Relaxed surfaces of Mn3Si (P42/n)

Miller indices refer to the conventional cell with roughly a = 9.6 Å, c = 4.8 Å. A slab's termination, or an adsorbate's site, needn't be the most stable one. Unless it was free, the lattice is the bulk crystal's, which may come from another functional.

A (110) slab with C added as an adsorbate (1 C, 96 Mn and 32 Si atoms, net moment 2.5 μB), relaxed in r2SCAN with the first 64 atoms held:
129
Lattice="9.6654 0 0 0 13.5287 0 0 0 26.3041" pbc="T T F"
Si 2.586 5.128 6.002
Si 7.419 5.128 6.002
Mn 0.176 5.583 5.992
Mn 5.009 5.583 5.992
Si 2.247 11.892 6.002
Si 7.079 11.892 6.002
Mn 4.657 12.348 5.992
Mn 9.489 12.348 5.992
Mn 1.339 3.096 6.111
Mn 6.172 3.096 6.111
Mn 3.494 9.86 6.111
Mn 8.327 9.86 6.111
Mn 2.477 0.77 6.404
Mn 7.309 0.77 6.404
Mn 2.356 7.535 6.404
Mn 7.189 7.535 6.404
Si 0.033 1.152 6.667
Si 4.866 1.152 6.667
Si 4.8 7.917 6.667
Si 9.632 7.917 6.667
Mn 3.714 3.294 7.31
Mn 8.547 3.294 7.31
Mn 1.119 10.058 7.31
Mn 5.951 10.058 7.31
Mn 3.7 6.027 8.201
Mn 8.533 6.027 8.201
Mn 1.132 12.791 8.201
Mn 5.965 12.791 8.201
Mn 1.373 4.673 8.401
Mn 6.206 4.673 8.401
Mn 3.46 11.437 8.401
Mn 8.292 11.437 8.401
Mn 1.302 2.091 8.678
Mn 6.135 2.091 8.678
Mn 3.531 8.855 8.678
Mn 8.364 8.855 8.678
Mn 3.679 0.752 8.813
Mn 8.511 0.752 8.813
Mn 1.154 7.516 8.813
Mn 5.987 7.516 8.813
Mn 3.742 3.556 9.819
Mn 8.574 3.556 9.819
Mn 1.091 10.32 9.819
Mn 5.924 10.32 9.819
Si 0.104 5.716 10.237
Si 4.937 5.716 10.237
Si 4.729 12.481 10.237
Si 9.562 12.481 10.237
Mn 2.545 6.019 10.679
Mn 7.378 6.019 10.679
Mn 2.288 12.783 10.679
Mn 7.121 12.783 10.679
Si 2.52 1.679 10.844
Si 7.353 1.679 10.844
Si 2.313 8.443 10.844
Si 7.145 8.443 10.844
Mn 0.131 1.225 11.143
Mn 4.963 1.225 11.143
Mn 1.265 3.701 11.148
Mn 6.098 3.701 11.148
Mn 4.702 7.989 11.143
Mn 9.535 7.989 11.143
Mn 3.567 10.465 11.148
Mn 8.4 10.465 11.148
Mn 6.095 9.836 12.65
Mn 3.572 3.067 12.652
Mn 8.399 3.068 12.653
Mn 4.714 5.55 12.666
Mn 9.542 5.539 12.661
Mn 1.267 9.822 12.662
Mn 0.129 12.306 12.665
Mn 4.949 12.309 12.659
Si 2.324 5.083 12.96
Si 7.151 5.093 12.967
Si 2.512 11.846 12.968
Si 7.344 11.855 12.954
Mn 2.28 0.749 13.124
Mn 7.107 0.755 13.124
Mn 2.568 7.507 13.121
Mn 7.392 7.521 13.128
Si 4.718 1.052 13.565
Si 9.555 1.054 13.565
Si 0.116 7.807 13.564
Si 4.958 7.825 13.574
Mn 1.095 3.209 13.986
Mn 5.926 3.217 13.989
Mn 3.747 9.978 13.998
Mn 8.58 9.978 13.994
Mn 1.174 6.007 14.981
Mn 6.009 6.034 15.008
Mn 3.648 12.792 14.999
Mn 8.49 12.791 14.965
Mn 3.554 4.69 15.133
Mn 8.38 4.67 15.124
Mn 1.28 11.409 15.147
Mn 6.095 11.48 15.11
Mn 3.454 2.111 15.395
Mn 8.292 2.089 15.415
Mn 1.431 8.809 15.371
Mn 6.25 8.901 15.402
Mn 1.124 0.738 15.605
Mn 5.936 0.791 15.606
Mn 3.732 7.501 15.602
Mn 8.559 7.485 15.611
Mn 1.126 3.451 16.491
Mn 5.964 3.503 16.503
Mn 3.659 10.278 16.51
Mn 8.385 10.442 16.463
Si 0.01 5.563 17.116
Si 0.012 12.439 17.097
Si 4.843 12.414 17.133
Si 4.829 5.643 17.162
Mn 2.387 6.015 17.388
Mn 7.238 6.021 17.414
Mn 2.434 12.702 17.434
Mn 7.281 12.827 17.376
Mn 3.502 3.683 17.694
Mn 8.335 3.678 17.693
Mn 1.076 10.331 17.665
Mn 6.112 10.469 17.707
Mn 4.663 1.202 17.823
Mn 9.488 1.211 17.842
Si 2.263 1.625 17.775
Si 7.067 1.675 17.825
Mn 5.017 8.001 17.791
Si 2.581 8.448 17.797
Si 7.441 8.429 17.817
Mn 0.302 7.782 17.861
C 9.042 9.415 17.91

A (110) slab with O added as an adsorbate (96 Mn, 1 O and 32 Si atoms, net moment 0.5 μB), relaxed in r2SCAN with the first 64 atoms held:
129
Lattice="9.6654 0 0 0 13.5287 0 0 0 26.3041" pbc="T T F"
Si 2.586 5.128 6.002
Si 7.419 5.128 6.002
Mn 0.176 5.583 5.992
Mn 5.009 5.583 5.992
Si 2.247 11.892 6.002
Si 7.079 11.892 6.002
Mn 4.657 12.348 5.992
Mn 9.489 12.348 5.992
Mn 1.339 3.096 6.111
Mn 6.172 3.096 6.111
Mn 3.494 9.86 6.111
Mn 8.327 9.86 6.111
Mn 2.477 0.77 6.404
Mn 7.309 0.77 6.404
Mn 2.356 7.535 6.404
Mn 7.189 7.535 6.404
Si 0.033 1.152 6.667
Si 4.866 1.152 6.667
Si 4.8 7.917 6.667
Si 9.632 7.917 6.667
Mn 3.714 3.294 7.31
Mn 8.547 3.294 7.31
Mn 1.119 10.058 7.31
Mn 5.951 10.058 7.31
Mn 3.7 6.027 8.201
Mn 8.533 6.027 8.201
Mn 1.132 12.791 8.201
Mn 5.965 12.791 8.201
Mn 1.373 4.673 8.401
Mn 6.206 4.673 8.401
Mn 3.46 11.437 8.401
Mn 8.292 11.437 8.401
Mn 1.302 2.091 8.678
Mn 6.135 2.091 8.678
Mn 3.531 8.855 8.678
Mn 8.364 8.855 8.678
Mn 3.679 0.752 8.813
Mn 8.511 0.752 8.813
Mn 1.154 7.516 8.813
Mn 5.987 7.516 8.813
Mn 3.742 3.556 9.819
Mn 8.574 3.556 9.819
Mn 1.091 10.32 9.819
Mn 5.924 10.32 9.819
Si 0.104 5.716 10.237
Si 4.937 5.716 10.237
Si 4.729 12.481 10.237
Si 9.562 12.481 10.237
Mn 2.545 6.019 10.679
Mn 7.378 6.019 10.679
Mn 2.288 12.783 10.679
Mn 7.121 12.783 10.679
Si 2.52 1.679 10.844
Si 7.353 1.679 10.844
Si 2.313 8.443 10.844
Si 7.145 8.443 10.844
Mn 0.131 1.225 11.143
Mn 4.963 1.225 11.143
Mn 1.265 3.701 11.148
Mn 6.098 3.701 11.148
Mn 4.702 7.989 11.143
Mn 9.535 7.989 11.143
Mn 3.567 10.465 11.148
Mn 8.4 10.465 11.148
Mn 3.569 3.066 12.656
Mn 8.401 3.065 12.657
Mn 4.704 5.545 12.665
Mn 9.535 5.546 12.661
Mn 1.264 9.83 12.655
Mn 6.098 9.832 12.654
Mn 0.131 12.303 12.662
Mn 4.962 12.307 12.661
Si 2.314 5.089 12.958
Si 7.148 5.087 12.963
Si 2.52 11.851 12.963
Si 7.353 11.851 12.961
Mn 2.292 0.749 13.125
Mn 7.123 0.746 13.125
Mn 2.547 7.517 13.125
Mn 7.388 7.513 13.132
Si 9.563 1.048 13.566
Si 4.733 1.05 13.568
Si 0.113 7.82 13.579
Si 4.943 7.821 13.556
Mn 1.092 3.21 13.985
Mn 5.926 3.209 13.988
Mn 3.736 9.968 13.987
Mn 8.576 9.976 13.99
Mn 1.154 6.014 14.977
Mn 5.989 6.015 14.99
Mn 3.679 12.775 14.989
Mn 8.509 12.775 14.99
Mn 3.534 4.674 15.121
Mn 8.369 4.685 15.132
Mn 1.301 11.436 15.129
Mn 6.128 11.436 15.125
Mn 3.463 2.097 15.404
Mn 8.297 2.096 15.402
Mn 6.199 8.86 15.401
Mn 1.379 8.845 15.457
Mn 1.133 0.741 15.599
Mn 5.968 0.736 15.604
Mn 3.7 7.5 15.578
Mn 8.544 7.503 15.618
Mn 1.126 3.486 16.49
Mn 5.953 3.473 16.498
Mn 3.684 10.226 16.506
Mn 8.544 10.241 16.493
Si 4.8 5.619 17.129
Si 9.648 5.638 17.139
Si 0.032 12.384 17.121
Si 4.858 12.377 17.136
Mn 2.363 6.004 17.323
Mn 7.194 5.987 17.399
Mn 2.472 12.76 17.391
Mn 7.304 12.752 17.409
Mn 3.491 3.684 17.713
Mn 8.34 3.676 17.689
Mn 6.14 10.425 17.707
Mn 4.666 1.188 17.812
Mn 9.497 1.185 17.807
Si 2.251 1.642 17.793
Si 7.09 1.64 17.798
Mn 5.012 7.94 17.796
Si 7.395 8.4 17.787
Mn 1.335 10.474 17.761
Mn 0.135 7.944 17.916
Si 2.651 8.346 17.918
O 1.486 8.984 18.98

A (110) slab (96 Mn and 32 Si atoms), relaxed in r2SCAN with the first 64 atoms held:
128
Lattice="9.6654 0 0 0 13.5287 0 0 0 26.3041" pbc="T T F"
Si 2.586 5.128 6.002
Si 7.419 5.128 6.002
Mn 0.176 5.583 5.992
Mn 5.009 5.583 5.992
Si 2.247 11.892 6.002
Si 7.079 11.892 6.002
Mn 4.657 12.348 5.992
Mn 9.489 12.348 5.992
Mn 1.339 3.096 6.111
Mn 6.172 3.096 6.111
Mn 3.494 9.86 6.111
Mn 8.327 9.86 6.111
Mn 2.477 0.77 6.404
Mn 7.309 0.77 6.404
Mn 2.356 7.535 6.404
Mn 7.189 7.535 6.404
Si 0.033 1.152 6.667
Si 4.866 1.152 6.667
Si 4.8 7.917 6.667
Si 9.632 7.917 6.667
Mn 3.714 3.294 7.31
Mn 8.547 3.294 7.31
Mn 1.119 10.058 7.31
Mn 5.951 10.058 7.31
Mn 3.7 6.027 8.201
Mn 8.533 6.027 8.201
Mn 1.132 12.791 8.201
Mn 5.965 12.791 8.201
Mn 1.373 4.673 8.401
Mn 6.206 4.673 8.401
Mn 3.46 11.437 8.401
Mn 8.292 11.437 8.401
Mn 1.302 2.091 8.678
Mn 6.135 2.091 8.678
Mn 3.531 8.855 8.678
Mn 8.364 8.855 8.678
Mn 3.679 0.752 8.813
Mn 8.511 0.752 8.813
Mn 1.154 7.516 8.813
Mn 5.987 7.516 8.813
Mn 3.742 3.556 9.819
Mn 8.574 3.556 9.819
Mn 1.091 10.32 9.819
Mn 5.924 10.32 9.819
Si 0.104 5.716 10.237
Si 4.937 5.716 10.237
Si 4.729 12.481 10.237
Si 9.562 12.481 10.237
Mn 2.545 6.019 10.679
Mn 7.378 6.019 10.679
Mn 2.288 12.783 10.679
Mn 7.121 12.783 10.679
Si 2.52 1.679 10.844
Si 7.353 1.679 10.844
Si 2.313 8.443 10.844
Si 7.145 8.443 10.844
Mn 0.131 1.225 11.143
Mn 4.963 1.225 11.143
Mn 1.265 3.701 11.148
Mn 6.098 3.701 11.148
Mn 4.702 7.989 11.143
Mn 9.535 7.989 11.143
Mn 3.567 10.465 11.148
Mn 8.4 10.465 11.148
Mn 3.568 3.066 12.656
Mn 8.401 3.066 12.655
Mn 4.702 5.543 12.661
Mn 9.535 5.542 12.661
Mn 1.264 9.83 12.656
Mn 6.096 9.831 12.656
Mn 0.129 12.306 12.661
Mn 4.962 12.307 12.661
Si 2.312 5.088 12.961
Si 7.145 5.088 12.962
Si 2.519 11.853 12.961
Si 7.352 11.852 12.962
Mn 2.289 0.748 13.125
Mn 7.121 0.748 13.126
Mn 2.542 7.512 13.126
Mn 7.375 7.513 13.126
Si 4.729 1.051 13.567
Si 9.562 1.05 13.566
Si 0.102 7.814 13.568
Si 4.934 7.815 13.566
Mn 1.092 3.21 13.986
Mn 5.924 3.211 13.986
Mn 3.739 9.974 13.986
Mn 8.574 9.975 13.987
Mn 1.153 6.016 14.991
Mn 5.987 6.017 14.992
Mn 3.677 12.782 14.991
Mn 8.509 12.781 14.993
Mn 3.532 4.68 15.125
Mn 8.365 4.681 15.126
Mn 1.295 11.445 15.123
Mn 6.131 11.442 15.126
Mn 3.46 2.098 15.403
Mn 8.293 2.098 15.401
Mn 1.368 8.863 15.406
Mn 6.201 8.862 15.403
Mn 1.131 0.742 15.602
Mn 5.964 0.742 15.603
Mn 3.699 7.51 15.604
Mn 8.531 7.509 15.605
Mn 1.119 3.48 16.495
Mn 5.948 3.478 16.495
Mn 3.708 10.244 16.495
Mn 8.544 10.242 16.497
Si 4.799 5.621 17.138
Si 9.631 5.62 17.137
Si 0.029 12.384 17.14
Si 4.862 12.384 17.136
Mn 2.355 5.999 17.398
Mn 7.188 5.999 17.403
Mn 2.473 12.762 17.402
Mn 7.304 12.761 17.405
Mn 3.492 3.677 17.692
Mn 8.327 3.676 17.69
Mn 1.339 10.444 17.696
Mn 6.164 10.439 17.692
Mn 4.658 1.19 17.812
Mn 9.491 1.191 17.808
Si 2.247 1.642 17.799
Si 7.081 1.643 17.798
Mn 0.171 7.953 17.817
Mn 5.001 7.954 17.81
Si 2.58 8.407 17.801
Si 7.412 8.407 17.8
